Relaxed structures: C2/m PaOBr3(001) on P21/c ZnAs2(010)

2 cells of PaOBr3(001) on 1 of ZnAs2(010), with [010] along [001]; the film is strained by +4.9% and −0.2% in the plane and −1.1% along its normal. The learned potential PET-MAD placed the film on the substrate, for up to three pairs of terminations. DFT then relaxed up to 6 Å on each side of the interface, with the rest of the substrate held and the rest of the film rigid, and the same atoms of each slab alone.

The interface (48 As, 36 Br, 12 O, 12 Pa and 24 Zn atoms), relaxed in r2SCAN+rVV10:
132
Lattice="7.9776 0 0 -1.9976 9.0437 0 0 0 61.44" pbc="T T F"
As 2.816 2.273 6.832
As 7.135 2.181 6.881
As 0.96 3.699 7.558
Zn 4.984 3.024 7.713
As 2.988 0.725 8.71
As 7.011 0.692 8.815
Zn 2.973 8.605 9.226
Zn -0.957 8.571 9.279
Zn 1.009 3.545 9.978
As 4.984 3.462 10.195
As 2.959 2.175 10.705
As 7.024 2.215 10.745
As -1.022 6.784 10.859
As 3.027 6.847 10.874
As 1.02 5.53 11.377
Zn 4.974 5.451 11.57
Zn 2.991 0.737 12.695
Zn 6.98 0.737 12.687
As -1 8.435 12.655
As 2.989 8.435 12.727
Zn 0.99 5.524 13.832
As 4.995 5.555 14.03
As 2.977 6.844 14.546
As -0.981 6.885 14.519
As 3.003 2.2 14.662
As 6.961 2.159 14.689
As 0.985 3.489 15.178
Zn 4.99 3.52 15.375
As 2.991 0.608 16.48
Zn -1 8.307 16.521
Zn 2.988 8.307 16.512
As 6.98 0.608 16.553
Zn 1.001 3.52 17.658
As 4.974 3.489 17.855
As 2.972 2.159 18.344
As 6.992 2.2 18.372
As -1.012 6.844 18.487
As 3.008 6.885 18.515
As 1.006 5.555 19.004
Zn 4.979 5.524 19.201
Zn 2.991 0.737 20.347
Zn 6.98 0.737 20.338
As -1 8.435 20.306
As 2.989 8.435 20.378
Zn 0.99 5.524 21.483
As 4.995 5.555 21.681
As 2.977 6.844 22.197
As -0.981 6.885 22.17
As 3.003 2.2 22.313
As 6.961 2.159 22.34
As 0.985 3.489 22.829
Zn 4.99 3.52 23.026
As 2.991 0.608 24.131
As 6.98 0.608 24.204
Zn -1 8.307 24.172
Zn 2.988 8.307 24.163
Zn 1.017 3.55 25.311
As 4.958 3.49 25.494
As 2.969 2.151 26.003
As 6.993 2.231 26.001
As -1.029 6.865 26.143
As 3.026 6.917 26.181
As 1.013 5.596 26.636
Zn 4.972 5.493 26.885
Zn 6.964 0.648 27.831
Zn 3.006 0.568 27.888
As -1.034 8.374 28.079
As 3.022 8.371 28.172
Zn 1.011 5.922 29.112
As 4.992 5.323 29.334
Br 2.864 2.669 29.8
Br 7.16 2.673 29.803
As -1.128 6.809 29.939
As 3.13 6.786 30.001
Br 5.005 0.515 31.955
Br 1.051 0.212 32.13
Pa 5.017 3.194 32.068
Pa 1.029 2.86 32.152
Br 1 5.532 32.43
Br 5.027 5.773 32.775
O 3.032 3.024 32.925
O 7 2.994 32.928
O 1.029 2.694 34.422
O 5.015 2.807 34.431
Br 3.024 0.04 35.188
Br 7.012 0.04 35.188
Pa 3.023 2.709 35.315
Pa 7.012 2.709 35.315
Br -0.966 5.357 35.633
Br 3.023 5.357 35.633
Br 1.028 2.548 37.463
Br 5.017 2.548 37.463
Br -0.966 7.92 38.404
Br 3.022 7.92 38.404
Br 1.029 5.112 40.233
Br 5.017 5.112 40.233
Pa 1.027 7.759 40.553
Pa 5.016 7.759 40.553
Br 3.024 1.385 40.678
Br 7.013 1.385 40.678
O -0.967 7.718 41.432
O 3.022 7.718 41.432
O 1.027 7.472 42.853
O 5.016 7.472 42.853
Br -0.967 4.762 43.606
Br 3.022 4.762 43.606
Pa -0.968 7.431 43.733
Pa 3.021 7.431 43.733
Br 1.03 1.034 44.05
Br 5.018 1.034 44.05
Br 1.026 7.269 45.881
Br 5.015 7.269 45.881
Br 1.029 3.598 46.822
Br 5.018 3.598 46.822
Br 3.025 0.79 48.651
Br 7.013 0.79 48.651
Pa 3.023 3.437 48.97
Pa 7.012 3.437 48.97
Br -0.966 6.106 49.096
Br 3.022 6.106 49.096
O 1.032 3.371 49.864
O 5.021 3.371 49.864
O 3.027 3.14 51.397
O 7.016 3.14 51.397
Br 1.02 0.417 52.103
Br 5.009 0.417 52.103
Pa 1.033 3.085 52.274
Pa 5.022 3.085 52.274
Br 1.024 5.747 52.536
Br 5.012 5.747 52.536
Br 3.023 2.906 54.472
Br 7.011 2.906 54.472

The strained slab of C2/m PaOBr3(001) alone (36 Br, 12 O and 12 Pa atoms), relaxed in r2SCAN+rVV10:
60
Lattice="7.9776 0 0 -1.9976 9.0437 0 0 0 38.4" pbc="T T F"
Br 3.049 3.311 7.023
Br 7.038 3.311 7.023
Br 1.055 0.48 8.863
Br 5.043 0.48 8.863
Pa 1.054 3.121 9.185
Pa 5.043 3.121 9.185
Br 1.054 5.778 9.338
Br 5.043 5.778 9.338
O 3.049 3.057 10.055
O 7.038 3.057 10.055
O 1.054 2.853 11.497
O 5.043 2.853 11.497
Br 3.049 0.125 12.245
Br 7.038 0.125 12.245
Pa 3.049 2.794 12.371
Pa 7.037 2.794 12.371
Br -0.941 5.441 12.689
Br 3.048 5.441 12.689
Br 1.054 2.632 14.519
Br 5.043 2.632 14.519
Br -0.941 8.005 15.46
Br 3.048 8.005 15.46
Br 1.054 5.197 17.289
Br 5.043 5.197 17.289
Pa 1.053 7.844 17.609
Pa 5.042 7.844 17.609
Br 3.05 1.47 17.734
Br 7.038 1.47 17.734
O -0.942 7.802 18.488
O 3.047 7.802 18.488
O 1.053 7.557 19.909
O 5.041 7.557 19.909
Br -0.941 4.847 20.662
Br 3.047 4.847 20.662
Pa -0.942 7.515 20.789
Pa 3.047 7.515 20.789
Br 1.055 1.119 21.106
Br 5.044 1.119 21.106
Br 1.052 7.354 22.937
Br 5.041 7.354 22.937
Br 1.055 3.682 23.878
Br 5.044 3.682 23.878
Br 3.05 0.875 25.707
Br 7.039 0.875 25.707
Pa 3.049 3.522 26.026
Pa 7.038 3.522 26.026
Br -0.941 6.191 26.152
Br 3.048 6.191 26.152
O 1.058 3.456 26.92
O 5.047 3.456 26.92
O 3.053 3.225 28.453
O 7.041 3.225 28.453
Br 1.046 0.502 29.159
Br 5.035 0.502 29.159
Pa 1.059 3.17 29.329
Pa 5.048 3.17 29.329
Br 1.049 5.832 29.593
Br 5.038 5.832 29.593
Br 3.048 2.991 31.528
Br 7.037 2.991 31.528
